Relaxed structures: amorphous Lu50Ta32Hf18 oxide

A learned potential made each cell by melting and quenching, and DFT then relaxed it at 0 K.

A cell of the glass, with its volume free (Hf6Lu17O65Ta11), relaxed in r2SCAN+rVV10:
99
Lattice="10.8517 0 0 0 10.8517 0 0 0 10.8517" pbc="T T T"
O 5.902 0.836 0.101
O 8.289 8.469 0.117
O 8.229 0.265 0.234
O 6.488 3.18 0.346
O 2.426 9.521 0.285
O 3.815 4.549 0.518
Ta 6.819 9.928 0.824
Hf 10.122 1.235 0.863
Lu 10.456 8.907 0.946
O 3.572 1.702 1.098
Ta 7.919 6.761 1.261
O 1.138 5.94 1.365
O 6.214 6.031 1.47
O 4.717 9.855 1.507
Hf 5.533 2.068 1.741
O 3.657 7.187 1.734
O 9.072 5.385 1.775
O 0.999 0.988 1.964
O 2.043 3.519 1.993
Ta 2.804 5.448 1.988
O 9.077 2.323 2.099
Ta 3.062 8.998 2.141
O 6.929 8.487 2.224
O 9.369 7.772 2.339
O 9.687 10.507 2.27
O 6.581 0.411 2.502
O 1.154 8.699 2.543
Ta 2.388 1.864 2.944
O 6.463 3.102 3.159
Lu 10.785 6.35 3.155
O 2.85 10.713 3.231
Lu 8.419 3.972 3.31
O 4.266 4.987 3.276
Lu 5.418 6.904 3.437
O 4.29 1.968 3.595
Lu 8.398 0.885 3.704
O 1.971 6.081 3.777
Lu 0.596 10.468 3.822
O 7.542 6.612 3.9
O 4.025 8.567 3.882
Hf 8.341 8.551 3.948
Lu 5.02 10.589 4.03
O 1.247 1.844 4.451
O 10.081 4.855 4.453
Hf 5.232 3.745 4.739
O 9.09 2.462 4.84
O 9.463 10.112 4.798
O 6.67 9.212 4.858
O 9.753 7.546 5.033
O 7.164 4.289 5.236
O 7.005 0.761 5.425
O 3.161 3.777 5.496
Hf 2.747 5.678 5.535
O 4.97 5.852 5.517
O 1.306 9.476 5.518
Lu 0.022 3.26 5.832
Lu 8.542 5.902 5.794
O 4.633 10.586 6.145
O 5.347 2.719 6.441
Lu 7.598 2.613 6.605
O 1.17 5.235 6.649
Lu 10.316 8.958 6.611
Lu 3.061 9.152 6.628
Ta 6.53 10.256 6.722
O 9.229 4.256 7.035
O 3.325 7.032 7.002
O 9.599 1.735 7.29
O 5.648 8.526 7.341
O 8.162 9.345 7.358
Lu 3.518 3.073 7.538
O 7.127 6.226 7.476
Ta 5.171 6.504 7.518
O 1.297 2.363 7.589
O 1.201 8.179 7.835
O 9.567 6.75 7.995
O 0.316 10.512 8.005
O 6.783 0.807 8.141
O 4.692 4.783 8.212
Ta 10.842 1.457 8.593
O 2.99 10.002 8.632
Ta 8.796 5.08 8.735
Lu 0.905 6.082 8.659
O 7.391 3.625 8.793
Lu 7.346 8.027 8.945
O 2.25 4.342 9.294
O 5.396 6.936 9.363
Ta 1.307 9.368 9.368
O 3.631 2.012 9.462
O 10.334 4.71 9.596
Hf 7.356 1.821 9.846
O 9.383 2.011 9.871
O 5.983 9.399 10.087
O 7.8 6.051 10.224
O 0.59 7.804 10.214
Lu 5.689 5.003 10.311
Lu 4.075 10.773 10.342
O 0.912 2.15 10.437
O 0.038 10.526 10.39
Ta 2.563 3.08 10.624

A cell of the glass, with its volume free (Hf6Lu17O65Ta11), relaxed in r2SCAN+rVV10:
99
Lattice="10.885 0 0 0 10.885 0 0 0 10.885" pbc="T T T"
O 10.767 9.857 0.101
Ta 10.434 1.108 0.176
O 7.565 5.771 0.154
Lu 0.182 7.171 0.466
O 8.597 0.185 0.614
O 7.054 3.028 0.631
O 2.63 3.634 0.638
Ta 3.072 5.449 0.592
O 4.512 1.639 0.699
O 1.533 1.044 0.772
O 3.564 10.075 1.009
O 2.335 7.767 1.103
O 5.305 7.923 1.137
O 8.984 7.86 1.058
O 9.986 5.386 1.322
Hf 1.511 9.935 1.4
O 9.648 2.477 1.519
Lu 6.147 4.869 1.473
Lu 0.579 3.832 1.577
Hf 9.227 9.76 2.013
O 1.845 5.437 2.23
O 4.257 5.643 2.184
O 10.768 0.203 2.313
O 0.144 8.458 2.346
Hf 4.154 0.608 2.419
Lu 7.778 2.046 2.561
O 6.124 0.705 2.781
Lu 8.839 6.651 2.821
O 5.865 3.455 3.139
O 7.755 8.694 3.133
O 6.909 5.931 3.238
Lu 5.34 7.543 3.243
O 2.279 10.414 3.277
Lu 1.522 7.146 3.448
O 8.445 0.172 3.483
O 3.212 1.994 3.587
O 0.872 3.344 3.638
O 4.831 9.801 3.635
Lu 3.178 4.201 3.67
Lu 1.023 1.246 3.891
O 8.343 3.589 4.097
Ta 6.741 10.247 4.144
O 10.439 6.22 4.216
O 3.46 7.604 4.331
Ta 6.574 4.34 4.691
O 4.826 5.404 4.859
Lu 10.237 3.782 5.136
O 0.892 8.415 5.097
O 6.255 8.367 5.14
O 2.163 5.552 5.153
Lu 2.938 9.528 5.185
O 6.669 0.392 5.638
O 10.873 1.725 5.696
O 5.941 3.203 5.982
O 7.602 5.531 5.99
Ta 10.569 7.237 5.962
Ta 3.645 6.467 6.088
O 8.888 8.021 6.101
O 4.198 10.647 6.503
O 10.24 5.359 6.627
Ta 7.029 7.774 6.774
O 3.399 8.154 6.879
O 8.983 3.09 7.047
Lu 5.327 1.464 7.077
O 5.411 6.509 7.218
O 1.697 10.139 7.165
O 3.09 5.409 7.638
O 0.637 7.368 7.573
Hf 10.413 1.648 7.722
Ta 8.311 4.755 7.665
O 6.973 9.311 7.653
O 9.582 10.646 7.87
O 1.027 3.091 8.013
Ta 3.35 9.962 8.152
Lu 0.855 5.22 8.316
O 7.782 6.712 8.329
O 4.336 3.198 8.643
O 6.818 4.228 8.715
Hf 4.826 5.174 8.713
Lu 0.292 9.414 8.69
O 3.597 0.778 8.854
O 6.38 1.237 8.904
O 9.605 4.96 9.058
Lu 7.9 10.719 9.216
O 0.617 0.762 9.283
O 4.778 9.138 9.271
O 9.154 1.789 9.588
O 9.977 7.708 9.587
Lu 2.202 2.218 9.745
O 2.262 9.133 9.679
O 3.906 6.606 10.031
Hf 5.546 2.484 10.214
Ta 8.197 7.369 10.171
O 7.287 8.909 10.215
O 1.42 5.669 10.385
O 0.214 2.987 10.556
Lu 8.934 3.844 10.727
O 4.84 4.512 10.706
Ta 3.985 8.482 10.833

A cell of the glass, with its volume free (Hf6Lu17O65Ta11), relaxed in r2SCAN+rVV10:
99
Lattice="10.9826 0 0 0 10.9826 0 0 0 10.9826" pbc="T T T"
Ta 10.537 5.939 0.025
Lu 1.676 9.404 0.16
Lu 5.071 9.393 0.539
O 9.422 2.102 0.634
O 6.096 5.698 0.627
O 3.329 10.806 0.574
O 1.255 6.234 0.701
O 3.355 8.07 0.882
O 0.576 0.206 0.958
Lu 7.667 1.172 1.194
Lu 5.313 3.91 1.371
Hf 7.57 6.663 1.539
O 8.594 10.159 1.475
Hf 2.298 1.193 1.611
O 9.545 5.584 1.772
O 3.688 2.623 1.851
O 3.465 5.48 1.897
O 0.862 8.494 1.94
O 5.994 10.832 1.909
O 6.235 8.15 1.954
Lu 10.174 3.456 2.157
Hf 2.215 7.104 2.397
O 6.678 2.664 2.522
O 1.176 2.798 2.463
Lu 10.367 9.715 2.715
O 8.763 7.959 2.795
Hf 2.604 4.074 3.139
Hf 7.231 9.482 3.082
Lu 5.034 1.327 3.254
O 9.082 1.742 3.274
O 3.01 0.65 3.417
O 1.224 5.604 3.449
O 7.199 5.783 3.513
O 4.698 4.161 3.634
Lu 9.927 6.299 3.853
O 9.521 4.248 4.038
O 0.376 0.157 4.078
O 2.566 8.089 4.154
O 8.825 10.228 4.275
Lu 7.677 3.342 4.358
O 6.275 10.885 4.416
O 10.761 8.319 4.578
O 6.845 8.341 4.82
Ta 9.777 0.901 4.878
O 2.854 3.302 5.045
O 5.637 2.371 5.187
Ta 6.678 6.511 5.224
Lu 2.047 1.175 5.326
O 4.728 6.083 5.449
O 0.053 2.266 5.611
Ta 4.694 4.07 5.578
Ta 1.421 8.492 5.566
O 8.659 6.684 5.721
O 8.1 1.618 5.829
O 6.676 4.56 5.882
Ta 6.191 0.667 6.126
Lu 8.963 8.919 6.085
O 1.991 10.138 6.214
O 4.343 0.531 6.315
O 9.901 10.816 6.551
O 2.111 7.211 6.78
O 9.952 4.562 6.927
O 10.858 8.142 7.107
O 7.06 10.232 7.158
Ta 0.186 3.239 7.31
O 6.546 6.855 7.317
O 4.026 4.188 7.395
O 4.642 8.777 7.378
O 1.872 1.907 7.496
Lu 4.075 6.635 7.537
Lu 8.774 6.168 7.795
O 6.613 1.781 7.905
Lu 3.372 10.484 7.964
Lu 8.714 0.731 8.07
O 1.435 4.233 8.331
O 8.353 8.368 8.262
Ta 6.286 8.547 8.494
O 10.107 2.344 8.574
Ta 0.97 7.579 8.607
O 4.036 1.545 8.901
Ta 2.86 3.093 8.996
O 10.597 6.147 9.006
O 1.953 9.242 8.983
O 2.501 6.572 9.152
O 5.103 7.267 9.398
O 5.156 10.301 9.378
Ta 5.86 1.161 9.506
O 10.118 10.904 9.569
O 7.563 0.358 9.993
O 3.862 4.096 10.234
O 0.025 8.196 10.262
O 6.844 8.797 10.318
Hf 10.832 1.561 10.418
O 1.822 2.166 10.405
Lu 8.956 9.18 10.372
Lu 3.865 6.202 10.802
O 10.675 4.107 10.88
O 8.748 6.949 10.853
O 6.022 2.286 10.974

A cell of the glass, with its volume free (Hf6Lu17O65Ta11), relaxed in r2SCAN+rVV10:
99
Lattice="11.2861 0 0 0 11.2861 0 0 0 11.2861" pbc="T T T"
Hf 10.682 1.33 0.032
O 0.754 6.706 0.075
O 8.741 8.15 0.18
Ta 2.415 2.678 0.283
Ta 8.41 3.472 0.501
O 10.334 3.207 0.624
O 9.223 5.294 0.619
O 6.773 6.472 0.619
O 5.627 8.817 0.626
O 6.3 3.214 0.678
O 1.896 4.41 0.656
O 4.348 5.9 1.006
O 1.234 1.403 1.095
Hf 2.436 6.399 1.197
Ta 7.357 8.808 1.385
O 3.435 10.64 1.505
O 3.73 2.307 1.712
O 10.152 0.763 1.833
O 7.79 10.525 1.811
Ta 5.485 2.569 2.291
O 8.156 2.979 2.385
O 2.843 7.939 2.527
Lu 5.989 6.035 2.609
O 7.143 7.928 2.948
O 2.243 5.467 3.038
Lu 0.437 1.52 3.13
Lu 8.414 0.745 3.213
O 6.149 1.117 3.194
Hf 3.154 9.978 3.256
O 5.181 3.918 3.484
O 11.144 3.8 3.637
O 1.825 0.028 3.879
O 7.476 5.459 3.92
Lu 9.014 4.125 4.156
Ta 3.043 6.922 4.249
O 4.82 10.412 4.226
O 4.925 6.816 4.286
O 10.326 0.513 4.448
O 2.14 2.817 4.677
Ta 1.28 4.578 4.665
O 1.122 6.576 4.933
O 2.738 8.641 4.957
O 8.704 2.369 5.214
O 7.705 11.148 5.173
Ta 5.85 0.163 5.403
O 3.15 5.229 5.419
O 6.079 2.062 5.597
Lu 4.266 3.274 5.584
Lu 6.775 6.346 5.795
Lu 1.917 0.869 5.873
O 3.982 1.018 6.248
Ta 9.67 0.847 6.254
O 8.504 4.922 6.3
O 0.503 4.446 6.409
Lu 1.085 8.268 6.383
O 5.658 4.636 6.641
O 11.228 1.836 6.702
O 10.488 7.483 6.799
O 1.487 10.326 6.849
Lu 7.353 3.129 6.887
O 5.221 7.382 7.017
O 7.742 7.961 6.997
O 5.766 10.422 7.05
O 10.155 10.524 7.16
Lu 10.155 5.518 7.437
O 3.086 3.478 7.532
Lu 3.795 5.701 7.54
O 8.422 1.374 7.648
O 2.423 7.37 7.737
Ta 6.22 8.735 7.958
Hf 1.046 3.217 8.117
O 1.832 1.25 8.156
Lu 9.445 8.749 8.161
Lu 4.069 1.251 8.484
O 6.038 2.341 8.524
Ta 0.951 10.771 8.65
O 10.508 3.862 8.785
O 0.395 8.861 8.906
O 7.649 9.796 8.952
O 1.383 5.331 9.057
Lu 7.338 0.599 9.356
O 9.771 6.573 9.37
O 6.917 7.124 9.423
O 4.923 8.676 9.366
O 4.604 5.552 9.503
Hf 1.563 7.318 9.552
O 2.462 10.572 9.676
O 10.811 0.097 9.752
O 5.31 0.229 9.952
Lu 5.576 3.776 9.979
O 0.975 2.635 10.198
O 3.731 2.587 10.236
O 7.67 4.454 10.176
Ta 8.296 6.479 10.601
Lu 11.219 4.79 10.68
Hf 5.148 7.073 10.69
O 8.561 1.752 10.863
O 3.086 7.698 10.853
Lu 4.132 10.076 10.92

A cell of the glass, with its volume free (Hf6Lu17O65Ta11), relaxed in r2SCAN+rVV10:
99
Lattice="11.3191 0 0 0 11.3191 0 0 0 11.3191" pbc="T T T"
O 5.594 6.118 0.018
O 10.302 2.555 0.156
O 2.601 7.1 0.368
Lu 1.723 9.269 0.431
Hf 0.23 0.899 0.476
O 2.007 4.245 0.465
O 8.736 7.802 0.496
O 9.588 0.075 0.736
Hf 1.016 5.98 0.847
O 5.316 3.543 0.924
O 10.248 5.618 1.185
O 0.233 7.861 1.232
O 7.837 1.847 1.743
Lu 9.156 3.796 1.674
O 3.256 10.288 1.697
O 4.685 7.999 1.828
O 1.429 1.774 1.91
O 0.728 10.686 1.922
Ta 9.766 7.38 2.025
O 7.227 10.417 2.04
Lu 6.746 8.36 2.085
Ta 8.615 0.193 2.305
O 3.989 1.774 2.404
Lu 2.66 3.579 2.422
Ta 2.726 0.412 2.705
Hf 5.963 2.942 2.74
O 1.399 5.375 2.756
O 8.08 6.897 2.812
O 9.811 9.203 2.832
O 7.506 4.136 3.09
O 10.395 3.351 3.365
O 4.538 4.123 3.558
O 1.587 8.773 3.601
Ta 0.114 9.909 3.604
Lu 3.975 8.979 3.679
O 9.886 0.224 3.763
O 10.348 6.431 3.765
O 6.032 8.986 4.101
O 3.716 11.135 4.184
O 1.173 0.148 4.298
O 6.172 1.583 4.265
Hf 0.158 4.852 4.255
O 3.515 6.892 4.407
O 1.489 3.208 4.549
Lu 8.331 5.642 4.58
Lu 11.034 1.766 4.799
O 6.463 6.458 4.801
Hf 4.801 5.523 5.033
Lu 1.877 7.604 5.52
O 11.096 9.055 5.452
O 9.852 4.385 5.799
O 6.277 3.902 5.913
O 1.014 5.573 5.949
O 3.291 9.189 5.947
Ta 5.698 2.164 5.965
O 8.656 7.455 5.971
Lu 6.545 8.255 6.013
Lu 2.647 0.024 6.056
O 9.344 1.805 6.233
O 3.84 1.865 6.344
O 3.735 4.604 6.477
Lu 2.066 3.317 6.645
O 0.992 1.388 6.719
O 8.067 9.839 6.704
Ta 9.772 8.743 6.809
O 5.023 6.754 6.886
O 6.709 1.155 7.143
Hf 8.554 0.368 7.456
Ta 9.639 3.466 7.473
O 2.382 7.133 7.676
O 10.259 10.516 7.669
O 0.11 3.73 7.948
O 10.674 7.67 8.023
O 2.365 10.594 8.04
Ta 4.015 5.662 8.137
Lu 0.646 6.004 8.075
O 5.769 9.27 8.076
Lu 3.6 8.88 8.198
O 8.922 4.797 8.515
Lu 0.637 0.172 8.636
O 9.419 1.852 8.728
O 2.379 4.599 8.67
O 8.171 7.899 9.017
O 5.228 4.57 9.087
O 4.336 7.072 9.373
Ta 7.031 9.268 9.434
O 7.899 10.983 9.431
Lu 0.967 3.633 10.086
O 1.203 1.6 10.162
O 6.779 2.586 10.166
O 0.083 5.709 10.206
Lu 9.194 6.276 10.254
O 3.471 9.177 10.429
Lu 8.444 1.496 10.601
O 0.481 10.549 10.612
Ta 6.18 4.276 10.767
O 6.157 8.836 11.026
O 7.985 4.759 11.234
Ta 4.417 7.651 11.266

A cell of the glass, with its volume free (Hf7Lu17O67Ta11), relaxed in r2SCAN+rVV10:
102
Lattice="11.1024 0 0 0 11.1024 0 0 0 11.1024" pbc="T T T"
Lu 7.665 3.761 0.038
Hf 8.192 7.6 0.016
O 3.51 2.995 0.148
Lu 0.261 6.888 0.445
O 9.643 1.456 0.454
O 8.934 9.4 0.628
O 6.217 10.531 0.647
O 2.061 10.822 0.768
O 3.695 8.483 0.913
O 6.216 7.771 1.16
Lu 2.116 1.797 1.3
Ta 4.604 4.05 1.338
O 9.091 3.929 1.617
O 9.27 6.946 1.568
O 6.239 3.357 1.917
O 4.232 5.802 1.993
O 0.872 8.284 1.998
Hf 2.534 9.66 2.341
Hf 9.633 2.106 2.439
O 7.838 1.138 2.485
Ta 4.819 7.566 2.541
O 0.565 2.448 2.639
Lu 9.78 9.142 2.565
O 10.615 0.055 2.712
O 3.376 3.122 2.676
O 0.579 5.625 2.681
Hf 6.555 10.617 2.745
O 4.696 9.593 2.848
O 2.492 0.446 3.168
Lu 9.386 5.538 3.2
O 2.973 7.809 3.384
O 7.882 9.433 3.408
Ta 1.18 7.139 3.763
Lu 6.767 2.649 3.927
Lu 1.736 3.847 3.87
O 5.752 0.775 4.037
O 8.809 3.577 4.017
O 10.327 7.503 3.955
O 5.73 7.236 4.086
O 1.14 9.635 4.131
Ta 0.673 0.521 4.177
O 10.194 1.606 4.634
Lu 3.909 1.308 4.823
O 2.149 5.716 4.767
O 1.788 1.982 4.977
O 5.036 3.399 4.961
O 8.204 6.238 4.996
O 11.089 4.261 5.426
O 0.915 7.374 5.731
O 7.69 2.277 5.855
Ta 9.407 3.073 5.855
Hf 6.627 7.087 5.905
O 3.307 10.67 5.891
Lu 9.743 7.509 6.038
O 0.466 0.125 6.178
O 2.686 3.901 6.337
O 7.97 8.689 6.257
Lu 1.645 9.352 6.288
Ta 1.221 5.379 6.615
O 5.291 5.739 6.615
Ta 4.673 3.893 6.822
O 8.213 11.086 6.933
O 4.757 1.816 6.999
Lu 1.366 2.085 7.08
O 10.657 9.18 7.145
O 8.937 4.223 7.219
O 5.593 8.696 7.176
O 10.172 1.898 7.43
O 10.681 6.153 7.447
Ta 9.969 10.874 7.581
Lu 6.936 1.808 7.788
O 2.308 6.471 7.792
O 7.63 6.695 7.809
Lu 4.162 10.863 7.822
Ta 7.199 9.435 7.877
O 6.276 3.803 7.991
O 0.915 3.982 8.083
O 2.544 9.138 8.24
O 2.444 0.946 8.455
O 6.245 10.985 8.543
O 3.933 4.491 8.559
Hf 9.154 5.632 8.704
Lu 5.773 5.735 8.986
O 8.835 9.91 8.984
O 10.852 0.293 9.231
Ta 2.578 7.467 9.345
O 8.012 1.965 9.691
Lu 2.305 3.992 9.747
O 4.437 7.439 9.728
Hf 10.273 2.273 9.824
O 6.781 8.635 9.793
Lu 1.67 10.543 9.838
O 9.627 4.136 9.969
O 9.828 7.111 10.025
O 4.027 10.236 9.992
O 7.619 5.776 10.255
O 1.244 8.425 10.319
O 1.923 5.953 10.49
O 0.956 2.475 10.638
Lu 8.131 11.092 10.745
O 5.53 4.589 10.873
Ta 5.155 9.101 10.883
